Relaxed crystal structures

SrRhCu (Imma), relaxed in r2SCAN:
{"group": "Imma", "cell": {"a": 5.273, "b": 5.582, "c": 7.54}, "sites": [["Sr", "4e", 0, 0.25, 0.6274], ["Rh", "4a", 0, 0, 0], ["Cu", "4c", 0.25, 0.25, 0.25]]}

Sr2CoRh3 (R-3m), relaxed in r2SCAN:
{"group": "R-3m", "cell": {"a": 5.55, "c": 12.65}, "sites": [["Sr", "6c", 0, 0, 0.375], ["Rh", "9d", 0.5, 0, 0.5], ["Co", "3a", 0, 0, 0]]}

Sr2CoRh2 (P-3m1), relaxed in r2SCAN:
{"group": "P-3m1", "cell": {"a": 4.31, "c": 8.923}, "sites": [["Sr", "2d", "1/3", "2/3", 0.72], ["Rh", "2d", "1/3", "2/3", 0.0442], ["Co", "1a", 0, 0, 0]]}

Sr2CoRh (R3m), relaxed in r2SCAN:
{"group": "R3m", "cell": {"a": 4.171, "c": 24.553}, "sites": [["Sr", "3a", 0, 0, 0.087], ["Sr", "3a", 0, 0, 0.9162], ["Rh", "3a", 0, 0, 0.3347], ["Co", "3a", 0, 0, 0.6685]]}

Sr3Co2Rh2 (Immm), relaxed in r2SCAN:
{"group": "Immm", "cell": {"a": 4.649, "b": 17.572, "c": 4.192}, "sites": [["Sr", "2c", 0.5, 0.5, 0], ["Sr", "4g", 0, 0.1852, 0], ["Rh", "4g", 0, 0.3757, 0], ["Co", "4h", 0, 0.4365, 0.5]]}

Sr2CoRh (P2/m), relaxed in r2SCAN:
{"group": "P2/m", "cell": {"a": 7.295, "b": 4.183, "c": 8.476, "beta": 106.42}, "sites": [["Sr", "2n", 0.0843, 0.5, 0.2565], ["Sr", "2m", 0.5815, 0, 0.2463], ["Co", "2m", 0.1552, 0, 0.0006], ["Rh", "2n", 0.3223, 0.5, -0.0001]]}

Sr2CoRh (R3m), relaxed in PBEsol:
{"group": "R3m", "cell": {"a": 4.097, "c": 24.257}, "sites": [["Sr", "3a", 0, 0, 0.0875], ["Sr", "3a", 0, 0, 0.9179], ["Rh", "3a", 0, 0, 0.3359], ["Co", "3a", 0, 0, 0.6695]]}

SrCoRh (P4/nmm), relaxed in r2SCAN:
{"group": "P4/nmm", "origin": 2, "cell": {"a": 4.425, "c": 6.798}, "sites": [["Sr", "2c", 0.25, 0.25, 0.6675], ["Co", "2a", 0.75, 0.25, 0], ["Rh", "2c", 0.25, 0.25, 0.1522]]}

Sr7CoRh2 (Cmc21), relaxed in r2SCAN:
{"group": "Cmc2_1", "cell": {"a": 10.965, "b": 18.41, "c": 7.004}, "sites": [["Sr", "4a", 0, 0.6651, 0.032], ["Sr", "4a", 0, 0.8768, 0.2785], ["Sr", "8b", 0.2002, 0.0531, 0.249], ["Sr", "4a", 0, 0.4522, 0.1036], ["Sr", "8b", 0.8033, 0.2704, 0.0634], ["Co", "4a", 0, 0.1825, 0.3237], ["Rh", "8b", 0.2218, 0.3943, 0.3481]]}

Sr6CoRh3 (P63/mcm), relaxed in r2SCAN:
{"group": "P6_3/mcm", "cell": {"a": 7.413, "c": 15.19}, "sites": [["Sr", "12k", 0.6555, 0, 0.1266], ["Co", "2a", 0, 0, 0.25], ["Rh", "6g", 0.3106, 0, 0.25]]}

Sr2NiRh2 (P-3m1), relaxed in r2SCAN:
{"group": "P-3m1", "cell": {"a": 4.3, "c": 8.853}, "sites": [["Sr", "2d", "1/3", "2/3", 0.7185], ["Rh", "2d", "1/3", "2/3", 0.0381], ["Ni", "1a", 0, 0, 0]]}

SrCo2Rh3 (P6/mmm), relaxed in r2SCAN:
{"group": "P6/mmm", "cell": {"a": 5.484, "c": 3.877}, "sites": [["Sr", "1a", 0, 0, 0], ["Co", "2c", "1/3", "2/3", 0], ["Rh", "3g", 0.5, 0, 0.5]]}
